Relaxed surfaces of Ba2In2BeSe6 (Cc)

Miller indices refer to the conventional cell with roughly a = 12.1 Å, b = 8.6 Å, c = 12.1 Å, beta = 107.9°. A slab's termination, or an adsorbate's site, needn't be the most stable one. Unless it was free, the lattice is the bulk crystal's, which may come from another functional.

A (201) slab (12 Ba, 6 Be, 12 In and 36 Se atoms), relaxed in r2SCAN+rVV10 with the first 28 atoms held:
66
Lattice="8.9323 0 0 -4.4661 15.4932 0 0 0 30.1066" pbc="T T F"
Se 6.822 0.654 12.15
Se 1.283 3.112 12.152
Se 2.607 9.904 12.638
Ba 3.719 1.19 12.73
Ba -3.005 11.041 12.971
In 0.838 8.099 13.131
Se 0.051 12.491 13.404
Se 6.964 4.594 13.704
Be 1.919 11.422 14.112
Se 3.635 12.951 14.219
In 0.472 4.339 14.32
Se 2.111 6.306 14.519
Se -1.283 8.764 14.522
Se 1.859 0.062 15.008
Ba 5.213 6.841 15.099
Ba 7.471 1.2 15.34
In -0.838 13.75 15.5
Se 4.415 2.649 15.773
Se 1.968 10.246 16.073
Be 2.547 1.58 16.482
Se 0.831 3.109 16.588
In -0.472 9.99 16.689
Se -2.111 11.957 16.889
Se 1.283 14.415 16.891
Se 7.073 5.714 17.377
Ba 3.719 12.493 17.468
Ba 1.461 6.851 17.709
In 5.304 3.909 17.87
Se -1.743 14.358 7.662
Se 3.206 7.972 8.387
Se -0.077 1.057 8.668
Be 2.06 0.67 8.763
Ba 1.343 15.432 8.86
In -3.164 13.031 9.28
Se 3.548 1.973 9.53
Se -2.182 10.56 9.728
Se 3.143 12.668 9.673
Ba 1.088 9.88 9.843
In 5.045 8.664 9.86
Se 6.56 4.39 10.033
Ba 3.171 5.179 10.326
In 8.164 2.53 10.672
Se 0.067 6.913 11.004
Se -2.671 14.095 11.596
Be 7.112 5.738 11.669
Se 5.351 7.2 11.905
In 3.707 13.996 11.9
Se 2.689 0.47 18.434
Se 4.543 8.238 18.566
Se -0.711 8.775 18.905
Be 6.647 7.222 18.957
In 5.16 0.231 19.1
Se 3.142 4.537 19.315
Se 6.483 2.351 19.492
Ba 0.624 2.236 19.782
Ba -1.808 13.014 20.02
Se 4.188 14.437 19.987
Se 1.964 11.353 20.233
In 4.298 6.426 20.624
Be 2.444 13.431 20.681
In 3.956 9.797 20.785
Se 6.802 6.319 21.035
Se 0.694 14.493 21.354
Ba -0.389 8.946 21.931
Se -2.958 10.767 21.953
Se 2.743 7.827 22.09

A (010) slab (12 Ba, 6 Be, 12 In and 36 Se atoms), relaxed in r2SCAN+rVV10 with the first 30 atoms held:
66
Lattice="12.256 0 0 -4.0647 11.98 0 0 0 29.9468" pbc="T T F"
Se 5.716 2.636 12.366
Be -0.475 9.399 12.426
Se -0.801 11.661 12.475
Se 7.221 11.752 12.618
Se 3.125 5.762 12.863
Se 7.359 5.671 13.005
Be 7.686 3.409 13.054
Se -2.444 8.626 13.114
Ba 4.861 8.493 13.512
Se -0.735 4.814 13.69
In 4.242 3.788 14.136
Se 0.977 8.905 14.142
Ba 5.875 0.099 14.227
In 1.234 6.339 14.501
Se 8.398 2.342 14.922
Se 2.27 2.342 15.025
In 7.362 6.339 15.445
Ba 12.003 0.099 15.72
In 10.37 3.788 15.811
Se 7.105 8.905 15.804
Se 5.393 4.814 16.256
Ba -1.267 8.493 16.435
Se 3.684 8.626 16.832
Be 1.558 3.409 16.892
Se 1.231 5.671 16.941
Se 9.253 5.762 17.084
Se 1.093 11.752 17.329
Be 5.653 9.399 17.521
Se 5.327 11.661 17.472
Se -0.412 2.636 17.581
Se 3.732 8.385 8.18
Se 0.875 11.43 8.175
Se 5.263 11.677 8.531
Be 5.3 9.58 9.106
Se -3.239 11.351 9.246
Ba 6.458 1.895 9.434
Se 3.154 2.814 9.579
In 2.098 9.739 9.639
Ba 2.643 5.925 9.743
In 3.142 0.149 9.881
Se 6.474 8.361 10.467
Se 0.291 8.118 10.628
In 9.46 0.385 10.948
Se 9.066 2.97 11.182
Ba 9.861 6.174 11.244
In 8.437 9.882 11.26
Se 3.308 10.894 11.731
Ba 1.032 2.227 11.99
Ba 7.16 2.227 17.957
Se -2.82 10.894 18.216
Ba 3.733 6.174 18.703
In 2.309 9.882 18.687
Se 2.938 2.97 18.765
In 3.332 0.385 18.999
Se 6.419 8.118 19.319
Se 0.346 8.361 19.479
In 9.27 0.149 20.066
Ba 8.771 5.925 20.204
In 8.226 9.739 20.307
Se 9.282 2.814 20.367
Ba 0.33 1.895 20.513
Se 2.889 11.351 20.7
Be -0.828 9.58 20.84
Se -0.865 11.677 21.415
Se -2.396 8.385 21.767
Se 7.003 11.43 21.771

A (201) slab (12 Ba, 6 Be, 12 In and 36 Se atoms), relaxed in r2SCAN+rVV10 with the first 28 atoms held:
66
Lattice="8.9323 0 0 -4.4661 15.4932 0 0 0 30.0131" pbc="T T F"
Be 1.919 11.422 12.229
Se 3.635 12.951 12.336
In 0.472 4.339 12.437
Se 2.111 6.306 12.636
Se -1.283 8.764 12.638
Se 1.859 0.062 13.124
Ba 5.213 6.841 13.216
Ba 7.471 1.2 13.457
In -0.838 13.75 13.617
Se 4.415 2.649 13.89
Se 1.968 10.246 14.19
Be 2.547 1.58 14.598
Se 0.831 3.109 14.705
In -0.472 9.99 14.806
Se -2.111 11.957 15.005
Se 1.283 14.415 15.008
Se 7.073 5.714 15.494
Ba 3.719 12.493 15.585
Ba 1.461 6.851 15.826
In 5.304 3.909 15.986
Se 4.517 8.301 16.259
Se 2.498 0.404 16.559
Be 6.385 7.231 16.968
Se -0.831 8.761 17.074
In 4.938 0.148 17.175
Se 6.577 2.116 17.375
Se 3.183 4.574 17.377
Se 1.859 11.365 17.863
Se 6.266 4.676 8.144
Se 1.459 13.423 8.142
Ba -0.085 10.905 8.735
Se 0.063 7.175 9.016
Se -3.103 13.124 8.974
Be 6.889 6.474 9.243
Ba 3.147 5.618 9.331
In 7.567 3.162 9.742
In 3.41 13.797 9.757
Se 5.366 7.75 10.012
Ba -0.885 15.217 10.075
Se 1.243 3.065 10.222
Se 6.792 0.752 10.329
Se 2.391 10.021 10.545
Ba 5.611 10.86 11.242
In 0.814 8.149 11.298
Se -0.064 12.394 11.608
Se 6.925 4.362 12.016
Ba 0.812 2.571 18.012
Ba -1.402 11.79 18.197
In 3.601 9.477 18.38
Se -3.971 13.826 18.8
Se 6.214 6.116 18.947
Se 1.908 7.715 19.206
Se 0.507 14.364 19.45
In 3.716 5.967 19.53
Be 1.78 12.549 19.667
Se 5.568 9.863 20.009
Ba 5.893 3.081 20.411
In -2.073 14.791 20.376
Se 2.873 1.799 20.539
Se -0.016 4.266 20.809
Ba -0.748 7.514 20.781
In 4.655 12.192 20.926
Be 1.948 3.644 21.258
Se 2.246 12.007 21.634
Se 3.608 4.906 21.858
Se -2.216 13.042 22.207

A (021) slab (12 Ba, 6 Be, 12 In and 36 Se atoms), relaxed in r2SCAN+rVV10 with the first 24 atoms held:
66
Lattice="12.6507 0 0 -2.3875 12.4358 0 0 0 28.107" pbc="T T F"
Se 6.806 6.539 11.871
Se 5.469 10.482 12.068
Se 3.5 4.145 12.379
In 2.688 6.634 12.468
Se 8.199 2.04 12.718
Se -0.66 3.571 12.775
Se 0.175 7.047 13.012
Se 4.531 0.624 13.545
In 6.07 8.396 13.538
Ba 10.088 8.766 13.583
In 4.657 12.389 13.671
In 10.426 1.978 14.058
Se 8.775 11.918 14.05
Ba 6.17 4.16 14.23
Be -0.758 5.296 14.176
Ba 1.794 2.282 14.273
Se 9.645 5.704 14.281
Se 3.842 7.544 14.574
Ba 1.814 10.13 14.873
Se 7.635 8.718 15.558
Be 7.536 10.937 15.674
Se 5.288 11.31 15.87
Se 0.481 4.935 16.039
Se -0.857 8.878 16.236
Se -0.782 11.659 7.731
Se 2.002 3.606 8.242
Se 6.026 8.585 8.512
Se 5.621 4.981 8.616
In 0.829 1.431 8.836
Se 9.662 5.879 8.768
Se 11.002 2.188 9.005
Be 4.898 6.88 9.275
Ba 3.49 10.311 9.45
Ba 8.086 3.34 9.63
In 8.04 7.53 9.691
In 4.005 3.403 9.825
Se 2.835 7.207 9.946
Se 5.133 1.048 9.982
Ba -0.175 5.216 10.043
In -0.857 10.759 10.086
Se 9.554 9.546 10.595
Ba 8.054 12.245 10.987
Se 1.454 0.693 11.38
Be 3.764 0.107 11.509
Se 1.186 10.279 11.585
Se 9.466 2.363 16.433
In 9.299 4.934 16.68
Se 1.412 0.631 16.847
Se 5.219 2.55 17.07
Se 6.774 5.689 17.264
Ba 3.42 5.354 17.663
In -0.108 6.879 17.72
In -1.799 10.858 17.776
Se 8.278 11.371 17.856
Be 6.719 3.736 18.248
Ba 7.449 0.415 18.527
In 3.336 1.294 18.538
Ba 11.908 2.593 18.534
Ba 8.584 8.19 18.53
Se 2.094 11.406 18.748
Se 10.562 5.688 18.865
Se 1.897 7.845 18.986
Be 0.843 9.733 19.311
Se 8.068 3.161 19.708
Se 2.231 3.209 19.76
Se -1.191 9.834 20.017

A (001) slab (4 Ba, 2 Be, 4 In and 12 Se atoms), relaxed in r2SCAN+rVV10 with the first 9 atoms held:
22
Lattice="7.7432 0 0 -2.5912 7.2967 0 0 0 26.3651" pbc="T T F"
Ba 5.847 0.425 10.925
Se 4.187 4.786 11.59
Se 0.457 6.715 11.983
Ba 1.86 2.365 12.662
Be 4.665 5.292 13.703
Se 7.321 0.235 14.035
Se -1.271 3.955 14.121
In 0.652 5.584 14.338
Se 2.912 4.428 14.919
Se 2.093 6.344 8.174
Be 2.9 0.231 8.641
Se -1.747 7.014 8.752
Se 3.835 2.162 8.855
In 2.174 4.034 9.107
Se -0.01 3.075 10.122
In -1.25 5.28 10.501
Se 3.123 0.153 16.132
In 0.49 0.121 16.533
Ba 5.257 2.664 16.626
Se 0.334 2.291 17.91
Ba 1.758 5.054 17.889
Se 4.939 5.501 18.096
